Relaxed structures: P63/mmc Pr(0001) on C2/m CuAl(001)

10 cells of Pr(0001) on 5 of CuAl(001), with [1-100] along [110]; the film is strained by +3.2% and −2.5% in the plane and −0.6% along its normal. The learned potential PET-MAD placed the film on the substrate, for up to three pairs of terminations. DFT then relaxed up to 6 Å on each side of the interface, with the rest of the substrate held and the rest of the film rigid, and the same atoms of each slab alone.

The interface (Al75Cu75Pr40), relaxed in r2SCAN+rVV10:
190
Lattice="-2.0311 5.966 0 -18.2798 -5.966 0 0 0 40.32" pbc="T T F"
Al -16.255 -4.28 7.147
Al -14.224 1.685 7.147
Al -10.162 1.686 7.147
Al -6.1 1.686 7.147
Al -2.038 1.686 7.147
Cu -18.287 -5.676 7.153
Cu -16.256 0.29 7.153
Cu -12.194 0.29 7.153
Cu -8.132 0.29 7.153
Cu -4.069 0.29 7.153
Al -18.285 -1.084 7.293
Al -14.223 -1.084 7.293
Al -10.161 -1.084 7.293
Al -6.099 -1.084 7.293
Al -4.068 4.882 7.293
Cu -18.284 -3.472 8.298
Cu -14.222 -3.472 8.298
Cu -16.254 -1.928 8.344
Cu -12.191 -1.928 8.344
Cu -8.129 -1.928 8.344
Cu -12.191 2.494 8.298
Cu -8.129 2.494 8.298
Cu -4.067 2.494 8.298
Cu -6.098 4.038 8.344
Cu -2.036 4.038 8.344
Al -18.28 -5.78 9.64
Al -16.249 0.186 9.64
Al -12.187 0.186 9.64
Al -8.125 0.186 9.64
Al -4.062 0.186 9.64
Al -16.25 -3.759 9.885
Al -12.188 -3.759 9.885
Al -10.157 2.207 9.885
Al -6.095 2.207 9.885
Al -2.032 2.207 9.885
Al -18.284 -1.786 10.13
Al -14.221 -1.786 10.13
Al -10.159 -1.786 10.13
Al -6.097 -1.786 10.13
Al -4.066 4.18 10.13
Cu -18.281 0.324 11.346
Cu -14.219 0.324 11.346
Cu -10.157 0.324 11.346
Cu -6.095 0.324 11.346
Cu -2.033 0.324 11.346
Cu -18.281 -4.033 11.379
Cu -14.219 -4.033 11.379
Cu -12.188 1.933 11.379
Cu -8.126 1.933 11.379
Cu -4.064 1.933 11.379
Al -16.249 -0.394 12.635
Al -12.187 -0.394 12.635
Al -8.124 -0.395 12.635
Al -4.062 -0.394 12.635
Al -2.031 5.571 12.635
Al -16.249 -3.282 12.686
Al -12.187 -3.282 12.686
Cu -18.28 -1.838 12.66
Cu -14.218 -1.838 12.66
Cu -10.155 -1.838 12.66
Cu -6.093 -1.838 12.66
Al -10.155 2.684 12.686
Al -6.093 2.684 12.686
Al -2.031 2.684 12.686
Cu -4.062 4.128 12.66
Cu -18.28 0.349 13.938
Cu -14.218 0.349 13.938
Cu -10.155 0.349 13.938
Cu -6.093 0.349 13.938
Cu -2.031 0.349 13.938
Cu -18.28 -3.979 14.006
Cu -14.218 -3.979 14.006
Cu -12.187 1.987 14.006
Cu -8.124 1.987 14.006
Cu -4.062 1.987 14.006
Al -18.28 -1.897 15.25
Al -14.218 -1.897 15.25
Al -10.155 -1.897 15.25
Al -6.093 -1.897 15.25
Al -4.062 4.069 15.25
Al -18.28 -5.853 15.465
Al -16.249 0.113 15.465
Al -12.187 0.113 15.465
Al -8.124 0.113 15.465
Al -4.062 0.113 15.465
Al -16.249 -3.843 15.681
Al -12.187 -3.844 15.681
Al -10.155 2.123 15.681
Al -6.093 2.123 15.681
Al -2.031 2.123 15.681
Cu -16.249 -1.762 16.925
Cu -12.187 -1.762 16.925
Cu -8.124 -1.762 16.925
Cu -6.093 4.204 16.925
Cu -2.031 4.204 16.925
Cu -18.28 -0.124 16.992
Cu -14.218 -0.124 16.992
Cu -10.155 -0.124 16.992
Cu -6.093 -0.124 16.992
Cu -2.031 -0.124 16.992
Cu -12.19 -3.908 18.246
Cu -10.154 2.06 18.244
Al -18.28 -5.345 18.317
Cu -16.251 -3.911 18.254
Al -18.278 -2.457 18.265
Al -14.22 -2.459 18.273
Al -10.157 -2.458 18.27
Al -16.252 0.622 18.318
Al -12.189 0.63 18.312
Al -8.122 0.626 18.314
Al -4.06 0.621 18.317
Cu -6.089 2.056 18.252
Cu -2.029 2.054 18.256
Al -8.122 3.51 18.271
Al -4.06 3.51 18.265
Cu -16.252 -1.724 19.53
Cu -12.19 -1.712 19.521
Cu -8.125 -1.712 19.519
Cu -6.09 4.245 19.529
Cu -2.027 4.238 19.528
Cu -18.283 -0.088 19.621
Cu -14.223 -0.081 19.609
Cu -10.158 -0.082 19.598
Cu -6.088 -0.084 19.616
Cu -2.026 -0.086 19.616
Al -12.187 -3.889 20.827
Al -10.161 2.076 20.822
Al -6.084 2.061 20.84
Al -16.253 -3.904 20.851
Al -2.022 2.046 20.868
Al -18.288 -1.889 21.215
Al -14.226 -1.867 21.217
Al -10.161 -1.858 21.216
Al -6.089 -1.872 21.212
Al -12.183 0.006 21.248
Al -8.143 -0.001 21.247
Al -4.052 4.063 21.187
Al -16.247 -0.007 21.267
Al -4.049 -0.004 21.268
Al -2.029 5.953 21.273
Cu -18.287 -3.904 22.414
Cu -14.21 -3.886 22.387
Cu -12.192 2.095 22.38
Cu -8.13 2.08 22.377
Cu -4.048 2.077 22.431
Cu -16.279 -2.205 22.7
Cu -12.193 -2.192 22.689
Cu -8.125 -2.201 22.691
Cu -6.064 3.747 22.701
Cu -2.038 3.747 22.721
Pr -6.136 0.328 23.678
Pr -14.152 0.405 23.725
Pr -10.181 0.429 23.741
Pr -2.024 0.171 23.783
Pr -18.255 0.333 23.763
Pr -14.375 -2.671 24.926
Pr -7.96 3.237 24.934
Pr -18.377 -2.836 25.022
Pr -10.163 -2.671 24.986
Pr -3.937 2.913 25.127
Pr -16.123 0.066 27.232
Pr -19.93 -0.771 27.305
Pr -9.417 -0.62 27.427
Pr -12.521 0.991 27.365
Pr -6.078 0.638 27.509
Pr -5.438 4.336 27.532
Pr -2.153 1.555 27.624
Pr -16.651 -3.519 27.71
Pr -12.983 -2.394 27.803
Pr -9.083 2.801 27.822
Pr -19.006 -3.131 30.57
Pr -15.35 -1.938 30.57
Pr -11.694 -0.745 30.57
Pr -18.194 0.449 30.57
Pr -8.038 0.449 30.57
Pr -14.537 1.642 30.57
Pr -4.382 1.642 30.57
Pr -10.882 2.835 30.57
Pr -7.226 4.028 30.57
Pr -3.57 5.221 30.57
Pr -18.331 -5.106 33.346
Pr -14.675 -3.913 33.346
Pr -11.019 -2.72 33.346
Pr -17.518 -1.526 33.346
Pr -7.363 -1.526 33.346
Pr -13.862 -0.333 33.346
Pr -3.707 -0.333 33.346
Pr -10.206 0.86 33.346
Pr -6.55 2.053 33.346
Pr -2.894 3.246 33.346

The strained slab of P63/mmc Pr(0001) alone (Pr40), relaxed in r2SCAN+rVV10:
40
Lattice="-2.0311 5.966 0 -18.2798 -5.966 0 0 0 22.4" pbc="T T F"
Pr -18.971 -3.746 6.84
Pr -15.337 -2.587 6.818
Pr -11.679 -1.371 6.83
Pr -18.164 -0.198 6.826
Pr -8.007 -0.206 6.837
Pr -14.492 0.983 6.838
Pr -4.369 1.009 6.808
Pr -10.872 2.196 6.822
Pr -7.203 3.413 6.829
Pr -3.547 4.579 6.832
Pr -16.858 -4.13 9.67
Pr -13.207 -2.935 9.671
Pr -19.701 -1.735 9.675
Pr -9.541 -1.741 9.652
Pr -16.04 -0.557 9.652
Pr -5.888 -0.542 9.67
Pr -12.387 0.648 9.672
Pr -2.241 0.65 9.659
Pr -8.733 1.841 9.672
Pr -5.074 3.035 9.669
Pr -18.767 -4.183 12.759
Pr -15.111 -2.99 12.759
Pr -11.455 -1.796 12.759
Pr -17.955 -0.603 12.759
Pr -7.799 -0.603 12.759
Pr -14.299 0.59 12.759
Pr -4.143 0.59 12.759
Pr -10.643 1.783 12.759
Pr -6.987 2.976 12.759
Pr -3.331 4.17 12.759
Pr -17.279 -2.578 15.536
Pr -13.623 -1.385 15.536
Pr -20.123 -0.192 15.536
Pr -9.967 -0.192 15.536
Pr -16.467 1.001 15.536
Pr -6.312 1.001 15.536
Pr -12.811 2.195 15.536
Pr -2.656 2.195 15.536
Pr -9.155 3.388 15.536
Pr -5.499 4.581 15.536

The interface (Al75Cu75Pr40), relaxed in r2SCAN+rVV10:
190
Lattice="-2.0311 5.966 0 -18.2798 -5.966 0 0 0 40.32" pbc="T T F"
Al -18.282 -5.921 7.103
Al -16.254 -3.676 7.112
Al -12.192 -3.676 7.112
Al -16.251 0.045 7.103
Al -12.189 0.045 7.103
Al -8.127 0.045 7.103
Al -4.065 0.045 7.103
Al -10.161 2.29 7.112
Al -6.099 2.29 7.112
Al -2.037 2.29 7.112
Al -18.286 -1.829 7.468
Al -14.224 -1.829 7.468
Al -10.162 -1.829 7.468
Al -6.1 -1.829 7.468
Al -4.069 4.137 7.468
Cu -18.283 -4.003 8.704
Cu -14.221 -4.003 8.704
Cu -18.281 0.354 8.667
Cu -14.219 0.354 8.667
Cu -10.157 0.354 8.667
Cu -6.095 0.354 8.667
Cu -2.033 0.354 8.667
Cu -12.189 1.963 8.704
Cu -8.127 1.963 8.704
Cu -4.065 1.963 8.704
Al -16.251 -3.258 10.013
Al -12.189 -3.258 10.013
Cu -18.284 -1.816 10.044
Cu -14.222 -1.816 10.044
Cu -10.16 -1.816 10.044
Cu -6.098 -1.816 10.044
Al -16.25 -0.382 9.978
Al -12.188 -0.382 9.978
Al -8.126 -0.382 9.978
Al -4.064 -0.382 9.978
Al -10.158 2.708 10.013
Al -6.096 2.708 10.013
Al -2.033 2.708 10.013
Cu -4.066 4.15 10.044
Al -2.033 5.584 9.978
Cu -18.282 -3.987 11.327
Cu -14.22 -3.987 11.327
Cu -18.282 0.366 11.303
Cu -14.219 0.366 11.303
Cu -10.157 0.366 11.303
Cu -6.095 0.366 11.303
Cu -2.033 0.366 11.303
Cu -12.189 1.979 11.327
Cu -8.126 1.979 11.327
Cu -4.064 1.979 11.327
Al -18.28 -1.897 12.574
Al -14.218 -1.897 12.574
Al -10.155 -1.897 12.574
Al -6.093 -1.897 12.574
Al -4.062 4.069 12.574
Al -18.28 -5.853 12.79
Al -16.249 0.113 12.79
Al -12.187 0.113 12.79
Al -8.124 0.113 12.79
Al -4.062 0.113 12.79
Al -16.249 -3.843 13.005
Al -12.187 -3.844 13.005
Al -10.155 2.123 13.005
Al -6.093 2.123 13.005
Al -2.031 2.123 13.005
Cu -16.249 -1.762 14.249
Cu -12.187 -1.762 14.249
Cu -8.124 -1.762 14.249
Cu -6.093 4.204 14.249
Cu -2.031 4.204 14.249
Cu -18.28 -0.124 14.317
Cu -14.218 -0.124 14.317
Cu -10.155 -0.124 14.317
Cu -6.093 -0.124 14.317
Cu -2.031 -0.124 14.317
Al -18.28 -5.346 15.62
Cu -16.249 -3.902 15.595
Cu -12.187 -3.902 15.595
Al -18.28 -2.458 15.569
Al -14.218 -2.458 15.569
Al -10.155 -2.458 15.569
Al -16.249 0.62 15.62
Al -12.187 0.62 15.62
Al -8.124 0.62 15.62
Al -4.062 0.62 15.62
Cu -10.155 2.064 15.595
Cu -6.093 2.064 15.595
Cu -2.031 2.064 15.595
Al -8.124 3.508 15.569
Al -4.062 3.508 15.569
Cu -16.249 -1.714 16.873
Cu -12.187 -1.714 16.873
Cu -8.124 -1.714 16.873
Cu -18.28 -0.077 16.94
Cu -14.218 -0.077 16.94
Cu -10.155 -0.077 16.94
Cu -6.093 -0.077 16.94
Cu -2.031 -0.077 16.94
Cu -6.093 4.252 16.873
Cu -2.031 4.252 16.873
Al -16.255 -3.979 18.186
Al -14.207 1.984 18.18
Al -10.15 2.001 18.174
Al -6.089 1.997 18.171
Al -2.035 1.992 18.18
Al -18.285 -1.954 18.396
Al -14.205 -1.969 18.379
Al -10.146 -1.937 18.421
Al -6.101 -1.922 18.416
Al -4.067 3.994 18.374
Al -12.188 0.026 18.649
Al -8.124 0.04 18.646
Al -0.02 0.059 18.642
Al -16.239 0.036 18.659
Al -4.043 0.048 18.659
Cu -14.214 -3.848 19.841
Cu -12.188 2.118 19.834
Cu -8.119 2.14 19.816
Cu -18.316 -3.812 19.88
Cu -16.249 -2.18 19.873
Cu -12.159 -2.227 19.905
Cu -8.116 -2.204 19.922
Cu -4.027 2.134 19.863
Cu -6.127 3.791 19.879
Cu -2.028 3.778 19.886
Al -14.185 -1.504 21.148
Al -10.143 1.44 21.108
Al -6.081 1.456 21.075
Al -4.094 4.491 21.116
Al -16.279 -4.491 21.163
Al -18.269 -1.479 21.241
Cu -0.033 0.036 21.227
Al -14.206 1.432 21.22
Al -10.136 -1.582 21.33
Cu -12.139 -0.093 21.251
Cu -8.127 -0.076 21.262
Cu -4.081 -0.013 21.325
Al -6.12 -1.492 21.385
Cu -16.247 -0.022 21.371
Al -2.047 1.475 21.378
Cu -14.246 -3.729 22.365
Cu -16.186 -2.271 22.439
Cu -12.133 2.073 22.399
Cu -8.12 2.127 22.35
Cu -2.068 3.864 22.438
Cu -4.057 2.3 22.506
Cu -6.135 3.642 22.504
Cu -18.314 -3.669 22.554
Cu -12.155 -2.351 22.602
Cu -8.141 -2.313 22.674
Pr -13.814 -0.267 23.974
Pr -18.815 0.139 23.995
Pr -9.849 0.255 23.999
Pr -2.334 -0.647 24.07
Pr -5.961 0.639 24.064
Pr -2.097 2.584 24.913
Pr -8.133 3.393 24.893
Pr -10.328 -2.902 24.988
Pr -13.858 -3.708 25.101
Pr -16.976 -2.392 25.126
Pr -11.431 0.239 27.407
Pr -1.108 0.262 27.487
Pr -4.298 2.589 27.51
Pr -15.85 -4.654 27.645
Pr -14.983 -0.894 27.579
Pr -4.767 -0.863 27.597
Pr -7.744 1.27 27.585
Pr -8.442 -2.066 27.689
Pr -12.092 -3.212 27.923
Pr -18.869 -2.108 27.878
Pr -16.595 -2.5 30.64
Pr -12.939 -1.307 30.64
Pr -19.439 -0.113 30.64
Pr -9.283 -0.113 30.64
Pr -15.783 1.08 30.64
Pr -5.627 1.08 30.64
Pr -12.127 2.273 30.64
Pr -1.971 2.273 30.64
Pr -8.471 3.466 30.64
Pr -4.815 4.659 30.64
Pr -18.083 -4.104 33.417
Pr -14.427 -2.911 33.417
Pr -10.771 -1.718 33.417
Pr -17.27 -0.525 33.417
Pr -7.115 -0.525 33.417
Pr -13.614 0.668 33.417
Pr -3.459 0.668 33.417
Pr -9.958 1.862 33.417
Pr -6.302 3.055 33.417
Pr -2.646 4.248 33.417

The interface (Al75Cu75Pr40), relaxed in r2SCAN+rVV10:
190
Lattice="-2.0311 5.966 0 -18.2798 -5.966 0 0 0 40.32" pbc="T T F"
Cu -18.281 -3.545 6.952
Cu -14.218 -3.545 6.952
Cu -16.253 -1.934 7
Cu -12.191 -1.935 7
Cu -8.128 -1.934 7
Cu -12.187 2.421 6.952
Cu -8.125 2.421 6.952
Cu -4.063 2.421 6.952
Cu -6.097 4.031 7
Cu -2.035 4.031 7
Al -18.283 -5.785 8.078
Al -16.252 0.181 8.078
Al -12.19 0.181 8.078
Al -8.127 0.181 8.078
Al -4.065 0.181 8.078
Al -16.25 -3.955 8.15
Al -12.188 -3.955 8.15
Al -10.157 2.011 8.15
Al -6.095 2.011 8.15
Al -2.033 2.011 8.15
Al -18.286 -1.706 8.488
Al -14.224 -1.706 8.488
Al -10.162 -1.706 8.488
Al -6.099 -1.706 8.488
Al -4.068 4.26 8.488
Cu -18.282 -4.007 9.816
Cu -14.22 -4.007 9.816
Cu -18.281 0.346 9.818
Cu -14.219 0.346 9.818
Cu -10.157 0.346 9.818
Cu -6.095 0.346 9.818
Cu -2.033 0.346 9.818
Cu -12.189 1.959 9.816
Cu -8.127 1.959 9.816
Cu -4.065 1.959 9.816
Al -16.249 -0.408 11.039
Al -12.187 -0.408 11.039
Al -8.125 -0.408 11.039
Al -4.063 -0.408 11.039
Al -2.031 5.558 11.039
Al -16.25 -3.262 11.092
Al -12.187 -3.262 11.092
Cu -18.283 -1.835 11.081
Cu -14.221 -1.835 11.081
Cu -10.158 -1.835 11.081
Cu -6.096 -1.835 11.081
Al -10.156 2.704 11.092
Al -6.094 2.704 11.092
Al -2.032 2.704 11.092
Cu -4.065 4.131 11.081
Cu -18.28 0.349 12.346
Cu -14.218 0.349 12.346
Cu -10.155 0.349 12.346
Cu -6.093 0.349 12.346
Cu -2.031 0.349 12.346
Cu -18.28 -3.979 12.413
Cu -14.218 -3.979 12.413
Cu -12.187 1.987 12.413
Cu -8.124 1.987 12.413
Cu -4.062 1.987 12.413
Al -18.28 -1.897 13.657
Al -14.218 -1.897 13.657
Al -10.155 -1.897 13.657
Al -6.093 -1.897 13.657
Al -4.062 4.069 13.657
Al -18.28 -5.853 13.873
Al -16.249 0.113 13.873
Al -12.187 0.113 13.873
Al -8.124 0.113 13.873
Al -4.062 0.113 13.873
Al -16.249 -3.843 14.088
Al -12.187 -3.844 14.088
Al -10.155 2.123 14.088
Al -6.093 2.123 14.088
Al -2.031 2.123 14.088
Cu -16.249 -1.762 15.332
Cu -12.187 -1.762 15.332
Cu -8.124 -1.762 15.332
Cu -6.093 4.204 15.332
Cu -2.031 4.204 15.332
Cu -18.28 -0.124 15.4
Cu -14.218 -0.124 15.4
Cu -10.155 -0.124 15.4
Cu -6.093 -0.124 15.4
Cu -2.031 -0.124 15.4
Al -18.28 -5.346 16.704
Cu -16.249 -3.902 16.678
Cu -12.187 -3.902 16.678
Al -18.28 -2.458 16.652
Al -14.218 -2.458 16.652
Al -10.155 -2.458 16.652
Al -16.249 0.62 16.704
Al -12.187 0.62 16.704
Al -8.124 0.62 16.704
Al -4.062 0.62 16.704
Cu -10.155 2.064 16.678
Cu -6.093 2.064 16.678
Cu -2.031 2.064 16.678
Al -8.124 3.508 16.652
Al -4.062 3.508 16.652
Cu -16.26 -1.684 17.943
Cu -2.037 4.317 17.921
Cu -12.173 -1.75 17.993
Cu -8.131 -1.728 17.994
Cu -18.261 -0.095 17.987
Cu -14.197 -0.113 18.005
Cu -10.148 -0.126 18.046
Cu -6.114 -0.105 18.047
Cu -6.086 4.246 17.979
Cu -2.061 -0.064 18.053
Al -16.273 -3.872 19.071
Al -2.05 2.171 19.073
Al -14.173 1.953 19.283
Al -10.143 1.971 19.3
Al -6.108 2.002 19.314
Al -14.21 -2.001 19.503
Al -8.147 3.929 19.518
Al -18.25 -5.886 19.598
Al -10.128 -2.003 19.581
Al -18.272 -1.865 19.591
Al -4.082 4.07 19.578
Al -16.145 0.052 19.658
Al -12.179 -0.017 19.752
Al -8.088 -0.015 19.828
Al -4.255 -0.001 19.769
Cu -14.232 -3.875 21.049
Cu -18.297 -3.838 21.004
Cu -16.263 -2.347 20.987
Cu -12.229 -2.32 21.038
Cu -12.208 2.032 21.033
Cu -4.03 2.129 20.998
Cu -2 3.671 21.031
Cu -8.113 2.101 21.058
Cu -6.057 3.71 21.126
Cu -8.11 -2.343 21.243
Al -2.036 0.687 21.154
Al -16.261 -5.194 21.314
Cu -16.294 -0.165 22.142
Al -10.169 1.097 22.117
Al -14.311 -1.564 22.271
Al -6.003 -1.38 22.26
Cu -12.256 -0.199 22.284
Cu -20.29 -0.051 22.27
Al -10.245 -1.758 22.404
Cu -8.058 -0.101 22.377
Cu -3.981 -0.046 22.374
Al -14.262 1.381 22.367
Al -6.046 1.5 22.37
Al -3.903 4.344 22.43
Al -18.296 -1.7 22.49
Pr -2.186 1.855 23.933
Pr -16.335 -3.611 23.995
Pr -8.548 2.467 24.412
Pr -12.041 1.614 24.644
Pr -12.591 -2.258 24.709
Pr -5.463 3.766 24.83
Pr -15.602 -0.046 24.881
Pr -19.917 -0.865 25.052
Pr -9.284 -0.692 25.057
Pr -5.761 0.16 25.077
Pr -18.564 -3.203 27.458
Pr -3.877 1.865 27.584
Pr -15.024 -2.019 27.668
Pr -17.888 0.528 27.742
Pr -11.498 -0.634 27.82
Pr -14.24 1.676 27.785
Pr -10.592 2.947 27.768
Pr -3.466 5.367 27.819
Pr -7.793 0.68 27.883
Pr -7.04 4.077 27.887
Pr -16.644 -3.307 30.75
Pr -12.988 -2.114 30.75
Pr -19.487 -0.921 30.75
Pr -9.332 -0.921 30.75
Pr -15.831 0.272 30.75
Pr -5.676 0.272 30.75
Pr -12.175 1.466 30.75
Pr -2.02 1.466 30.75
Pr -8.519 2.659 30.75
Pr -4.863 3.852 30.75
Pr -18.131 -4.912 33.527
Pr -14.475 -3.719 33.527
Pr -10.819 -2.525 33.527
Pr -17.319 -1.332 33.527
Pr -7.163 -1.332 33.527
Pr -13.663 -0.139 33.527
Pr -3.507 -0.139 33.527
Pr -10.007 1.054 33.527
Pr -6.351 2.247 33.527
Pr -2.695 3.441 33.527
